Relaxed surfaces of Zr11C10O2 (P-3m1)

Miller indices refer to the conventional cell with roughly a = 3.3 Å, c = 30.6 Å. A slab's termination, or an adsorbate's site, needn't be the most stable one. Unless it was free, the lattice is the bulk crystal's, which may come from another functional.

A (0001) slab with F added as an adsorbate (40 C, 1 F, 8 O and 44 Zr atoms), relaxed in r2SCAN with the first 48 atoms held:
93
Lattice="6.6886 0 0 -3.3443 5.7925 0 0 0 43.9358" pbc="T T F"
O 0 1.931 6.212
O 3.344 1.931 6.212
O -1.672 4.827 6.212
O 1.672 4.827 6.212
Zr 1.672 0.965 7.102
Zr 5.016 0.965 7.102
Zr 0 3.862 7.102
Zr 3.344 3.862 7.102
C 0 0 8.499
C 3.344 0 8.499
C -1.672 2.896 8.499
C 1.672 2.896 8.499
Zr 0 1.931 9.86
Zr 3.344 1.931 9.86
Zr -1.672 4.827 9.86
Zr 1.672 4.827 9.86
C 1.672 0.965 11.215
C 5.016 0.965 11.215
C 0 3.862 11.215
C 3.344 3.862 11.215
Zr 0 0 12.582
Zr 3.344 0 12.582
Zr -1.672 2.896 12.582
Zr 1.672 2.896 12.582
C 0 1.931 13.932
C 3.344 1.931 13.932
C -1.672 4.827 13.932
C 1.672 4.827 13.932
Zr 1.672 0.965 15.295
Zr 5.016 0.965 15.295
Zr 0 3.862 15.295
Zr 3.344 3.862 15.295
C 0 0 16.647
C 3.344 0 16.647
C -1.672 2.896 16.647
C 1.672 2.896 16.647
Zr 0 1.931 18.007
Zr 3.344 1.931 18.007
Zr -1.672 4.827 18.007
Zr 1.672 4.827 18.007
C 1.672 0.965 19.361
C 5.016 0.965 19.361
C 0 3.862 19.361
C 3.344 3.862 19.361
Zr 0 0 20.718
Zr 3.344 0 20.718
Zr -1.672 2.896 20.718
Zr 1.672 2.896 20.718
C 0 1.931 22.081
C 3.344 1.931 22.082
C -1.672 4.827 22.082
C 1.672 4.827 22.082
Zr 1.673 0.965 23.426
Zr 5.016 0.965 23.426
Zr 0 3.862 23.426
Zr 3.344 3.862 23.425
C 0 0.001 24.797
C 3.344 0 24.796
C -1.672 2.896 24.797
C 1.672 2.896 24.797
Zr 0 1.931 26.138
Zr 3.344 1.931 26.141
Zr -1.673 4.827 26.141
Zr 1.673 4.827 26.141
C 1.672 0.965 27.508
C 5.016 0.965 27.508
C 0 3.862 27.508
C 3.344 3.862 27.502
Zr 0 0.001 28.865
Zr 3.344 0 28.867
Zr -1.672 2.896 28.865
Zr 1.672 2.896 28.865
C 0 1.931 30.212
C 3.344 1.934 30.208
C -1.675 4.825 30.208
C 1.675 4.825 30.208
Zr 1.663 0.971 31.615
Zr 5.026 0.971 31.615
Zr 0 3.851 31.615
Zr 3.344 3.862 31.593
C 3.344 0 32.851
C 1.679 2.9 32.919
C 5.009 2.9 32.919
C 3.344 5.784 32.919
Zr 3.344 1.942 34.315
Zr -1.682 4.821 34.315
Zr 1.682 4.821 34.315
Zr 0 1.931 34.712
O 1.783 0.902 35.164
O 4.906 0.902 35.164
O 3.344 3.862 35.185
O 0 3.989 35.164
F 0 1.931 36.641

A (0001) slab (40 C, 8 O and 44 Zr atoms), relaxed in r2SCAN with the first 48 atoms held:
92
Lattice="6.6886 0 0 -3.3443 5.7925 0 0 0 43.9358" pbc="T T F"
O 0 1.931 6.212
O 3.344 1.931 6.212
O -1.672 4.827 6.212
O 1.672 4.827 6.212
Zr 1.672 0.965 7.102
Zr 5.016 0.965 7.102
Zr 0 3.862 7.102
Zr 3.344 3.862 7.102
C 0 0 8.499
C 3.344 0 8.499
C -1.672 2.896 8.499
C 1.672 2.896 8.499
Zr 0 1.931 9.86
Zr 3.344 1.931 9.86
Zr -1.672 4.827 9.86
Zr 1.672 4.827 9.86
C 1.672 0.965 11.215
C 5.016 0.965 11.215
C 0 3.862 11.215
C 3.344 3.862 11.215
Zr 0 0 12.582
Zr 3.344 0 12.582
Zr -1.672 2.896 12.582
Zr 1.672 2.896 12.582
C 0 1.931 13.932
C 3.344 1.931 13.932
C -1.672 4.827 13.932
C 1.672 4.827 13.932
Zr 1.672 0.965 15.295
Zr 5.016 0.965 15.295
Zr 0 3.862 15.295
Zr 3.344 3.862 15.295
C 0 0 16.647
C 3.344 0 16.647
C -1.672 2.896 16.647
C 1.672 2.896 16.647
Zr 0 1.931 18.007
Zr 3.344 1.931 18.007
Zr -1.672 4.827 18.007
Zr 1.672 4.827 18.007
C 1.672 0.965 19.361
C 5.016 0.965 19.361
C 0 3.862 19.361
C 3.344 3.862 19.361
Zr 0 0 20.718
Zr 3.344 0 20.718
Zr -1.672 2.896 20.718
Zr 1.672 2.896 20.718
C 0 1.931 22.075
C 3.344 1.931 22.075
C -1.672 4.827 22.075
C 1.672 4.827 22.075
Zr 1.672 0.965 23.424
Zr 5.016 0.965 23.424
Zr 0 3.862 23.424
Zr 3.344 3.862 23.424
C 0 0 24.788
C 3.344 0 24.788
C -1.672 2.896 24.788
C 1.672 2.896 24.788
Zr 0 1.931 26.131
Zr 3.344 1.931 26.131
Zr -1.672 4.827 26.131
Zr 1.672 4.827 26.131
C 1.672 0.965 27.5
C 5.016 0.965 27.5
C 0 3.862 27.5
C 3.344 3.862 27.5
Zr 0 0 28.842
Zr 3.344 0 28.844
Zr -1.672 2.896 28.842
Zr 1.672 2.896 28.842
C 0 1.931 30.215
C 3.344 1.931 30.214
C -1.672 4.827 30.214
C 1.672 4.827 30.214
Zr 1.672 0.966 31.564
Zr 5.017 0.966 31.564
Zr 0 3.861 31.564
Zr 3.344 3.862 31.563
C 3.344 0 32.928
C -1.673 2.897 32.926
C 1.673 2.897 32.926
C -3.344 5.792 32.926
Zr 0 1.931 34.325
Zr 3.344 1.931 34.321
Zr -1.672 4.827 34.321
Zr 1.672 4.827 34.321
O 1.671 0.966 35.212
O 5.017 0.966 35.212
O 0 3.861 35.212
O 3.344 3.862 35.212
